Relaxed surfaces of PtAl (P213)

Miller indices refer to the conventional cell with roughly a = 4.9 Å. A slab's termination, or an adsorbate's site, needn't be the most stable one. Unless it was free, the lattice is the bulk crystal's, which may come from another functional.

A (210) slab (20 Al and 20 Pt atoms), relaxed in r2SCAN:
40
Lattice="4.8786 0 0 0 10.9088 0 0 0 23.6272" pbc="T T F"
Al 0.696 4.376 7.186
Pt 1.698 9.917 7.25
Pt 0.747 1.862 7.443
Al 1.734 7.39 7.417
Al 4.109 9.054 7.435
Al 3.194 1.082 7.629
Pt 3.146 3.647 7.59
Pt 4.137 6.497 7.772
Al 0.743 0.083 9.269
Pt 1.688 5.566 9.298
Al 1.688 2.927 9.54
Pt 0.746 8.391 9.617
Al 4.117 4.705 9.691
Pt 3.224 10.162 9.733
Pt 4.11 2.104 10.01
Al 3.212 7.58 9.979
Pt 1.678 1.163 11.434
Al 0.767 6.611 11.485
Pt 0.781 4.024 11.738
Al 1.693 9.485 11.741
Al 4.132 0.333 11.886
Pt 3.22 5.794 11.889
Al 3.206 3.207 12.142
Pt 4.117 8.655 12.193
Al 0.772 2.238 13.648
Pt 1.671 7.714 13.618
Al 1.678 5.113 13.936
Pt 0.785 10.564 13.894
Pt 3.185 1.427 14.01
Al 4.127 6.891 14.087
Pt 4.127 4.252 14.329
Al 3.182 9.735 14.358
Pt 1.698 3.321 15.855
Pt 0.707 6.171 16.037
Al 0.755 8.736 15.998
Al 1.67 0.764 16.192
Al 4.173 2.428 16.21
Pt 3.186 7.956 16.185
Al 3.136 5.442 16.441
Pt 4.137 10.809 16.377

A (201) slab (20 Al and 20 Pt atoms), relaxed in r2SCAN:
40
Lattice="4.8786 0 0 0 10.9088 0 0 0 25.5395" pbc="T T F"
Al 0.715 0.134 7.365
Al 1.754 6.901 7.98
Pt 3.195 10.646 8.01
Pt 1.637 2.206 8.339
Pt 4.171 6.464 8.697
Pt 0.733 9.032 8.84
Al 4.084 1.887 8.953
Al 0.723 4.417 9.257
Al 3.209 8.687 9.617
Al 1.699 0.295 10.016
Pt 3.149 4.026 10.026
Pt 1.694 6.638 10.478
Pt 4.147 10.868 10.856
Pt 0.752 2.526 11.091
Al 4.127 6.193 11.211
Al 0.747 8.796 11.477
Al 3.194 2.148 11.859
Al 1.713 4.687 12.128
Pt 3.197 8.395 12.251
Pt 1.707 0.068 12.588
Pt 4.147 4.296 12.952
Pt 0.758 6.877 13.288
Al 4.152 10.586 13.411
Al 0.755 2.215 13.68
Al 3.187 6.476 14.063
Al 1.687 9.08 14.329
Pt 3.191 1.838 14.448
Pt 1.708 4.404 14.684
Pt 4.133 8.634 15.061
Pt 0.709 0.338 15.513
Al 4.138 4.068 15.523
Al 0.77 6.586 15.923
Al 3.162 10.856 16.283
Al 1.645 2.477 16.587
Pt 3.172 6.241 16.699
Pt 1.732 8.808 16.843
Pt 4.076 2.157 17.2
Pt 0.756 4.626 17.529
Al 4.193 8.371 17.559
Al 3.154 4.23 18.175
